Relaxed structures from a DFT study of a free-standing 0.42 nm thick (100) film of CoAl (Pm-3m); 3 atomic layers, both faces Al-terminated

They can include metastable forms, forms that only their symmetry keeps from distorting, and reference structures, such as a clean host or a free molecule. Many lattices were held, and may come from another functional.

A film (2 Al and 1 Co atoms), relaxed in PBEsol:
3
Lattice="2.8232 0 0 0 2.8232 0 0 0 17.8" pbc="T T F"
Al 1.412 1.412 7.499
Co 0 0 8.9
Al 1.412 1.412 10.301

A film (2 Al and 1 Co atoms, net moment 0.7 μB), relaxed in PBEsol:
3
Lattice="2.8232 0 0 0 2.8232 0 0 0 17.8" pbc="T T F"
Al 1.412 1.412 7.509
Co 0 0 8.9
Al 1.412 1.412 10.291
